Relaxed structures: In0.0625Al0.875Ga0.0625Sb/InAs0.625Sb0.375 on InAs0.625Sb0.375(001)

Each layer is strained to the substrate's lattice, and an alloy is one quasirandom cell.

Bulk In0.0625Al0.875Ga0.0625Sb, strained in its (001) plane (14 Al, 1 Ga, 1 In and 16 Sb atoms), relaxed in r2SCAN+rVV10:
32
Lattice="8.8417 0 0 0 8.8417 0 0 0 12.2323" pbc="T T T"
Al 0.001 4.424 0.763
Al 4.42 4.424 0.767
Al 0.001 8.838 0.768
Al 4.419 8.838 0.771
Sb 6.632 0 2.294
Sb 2.221 4.426 2.278
Sb 6.622 4.421 2.273
Sb 2.21 8.832 2.3
Al 2.225 2.221 3.804
Al 6.616 2.223 3.802
Ga 2.227 6.616 3.802
Al 6.618 6.619 3.8
Sb 0 2.294 5.279
Sb 0.009 6.551 5.274
Sb 4.414 6.63 5.346
Sb 4.421 2.211 5.352
In 0.002 -0.001 6.878
Al 0.003 4.423 6.879
Al 4.418 4.422 6.878
Al 4.417 8.84 6.876
Sb 2.211 4.421 8.41
Sb 6.631 4.423 8.406
Sb 2.293 0.001 8.483
Sb 6.547 0 8.479
Al 2.222 2.226 9.96
Al 6.619 2.226 9.959
Al 2.222 6.617 9.959
Al 6.619 6.617 9.958
Sb 0.001 2.21 11.471
Sb 4.418 2.22 11.492
Sb -0.001 6.632 11.467
Sb 4.421 6.622 11.488

A superlattice of the two layers (21 Al, 17 As, 2 Ga, 25 In and 31 Sb atoms), relaxed in r2SCAN:
96
Lattice="8.8417 0 0 0 8.8417 0 0 0 37.0816" pbc="T T T"
Al 0.002 0 0.708
Al 4.42 4.316 0.738
Al 0.002 4.417 0.714
Al 4.419 0.103 0.763
Sb 2.215 4.405 2.244
Sb 6.628 4.402 2.238
Sb 2.198 0.007 2.27
Sb 6.645 0.016 2.262
Al 2.207 2.219 3.798
Al 6.636 2.222 3.794
Ga 2.232 6.614 3.759
Al 6.614 6.618 3.756
Sb 0.008 6.549 5.245
Sb 4.422 2.209 5.333
Sb 0 2.293 5.296
Sb 4.417 6.63 5.321
Al 0.004 4.433 6.878
Al 4.419 4.422 6.866
In 0.003 8.828 6.883
Al 4.418 8.838 6.868
Sb 2.215 4.424 8.413
Sb 6.628 4.427 8.41
Sb 2.299 8.839 8.493
Sb 6.542 8.838 8.489
Al 2.226 2.229 9.975
Al 6.615 2.229 9.973
Al 2.227 6.614 9.978
Al 6.615 6.614 9.976
Sb 0.002 2.211 11.49
Sb 4.419 2.229 11.525
Sb 0 6.631 11.488
Sb 4.421 6.614 11.52
Al 0 4.424 13.026
Al 0.001 8.839 13.027
Al 4.42 8.836 13.031
Al 4.42 4.427 13.06
Sb 2.204 4.428 14.568
Sb 6.638 4.424 14.565
Sb 2.211 8.832 14.564
Sb 6.63 8.838 14.56
Al 2.219 2.212 16.089
Al 6.622 2.212 16.087
Ga 2.205 6.627 16.098
Al 6.635 6.629 16.099
Sb 0 2.219 17.571
Sb 4.421 2.219 17.612
Sb 0.007 6.623 17.61
Sb 4.412 6.623 17.604
In 0.003 0.023 19.295
In 0.003 4.398 19.33
In 4.417 8.838 19.325
In 4.418 4.425 19.357
As 2.195 0.016 20.8
As 6.646 0.013 20.794
As 6.646 4.406 20.846
As 2.196 4.404 20.851
In 6.637 2.184 22.347
In 2.133 6.655 22.289
In 6.708 6.654 22.287
In 2.204 2.184 22.352
As 4.422 2.153 23.847
As 8.84 2.173 23.85
As -0.001 6.68 23.856
Sb 4.421 6.664 23.908
In -0.001 4.424 25.265
In -0.001 0.013 25.44
In 4.421 4.288 25.385
In 4.421 0.11 25.555
As 2.175 0.05 27.014
As 6.666 0.05 27.014
Sb 2.172 4.388 27.021
Sb 6.669 4.389 27.022
In 2.211 6.739 28.559
In 6.63 6.739 28.559
In 2.103 2.119 28.679
In 6.738 2.119 28.679
As 0 2.167 30.28
Sb 4.421 2.172 30.28
Sb 0 6.66 30.269
Sb 4.421 6.67 30.281
In 0 4.313 31.841
In 0 0.093 31.911
In 4.421 0.004 32.035
In 4.421 4.415 31.956
As 2.17 4.384 33.406
As 6.672 4.383 33.408
As 2.167 0.033 33.456
As 6.675 0.033 33.458
In 2.092 6.619 34.869
In 6.75 6.619 34.87
In 2.193 2.218 34.978
In 6.649 2.218 34.983
Sb 4.42 6.631 36.443
As 0.004 2.215 36.522
As 4.418 2.208 36.48
As 0.001 6.623 36.512
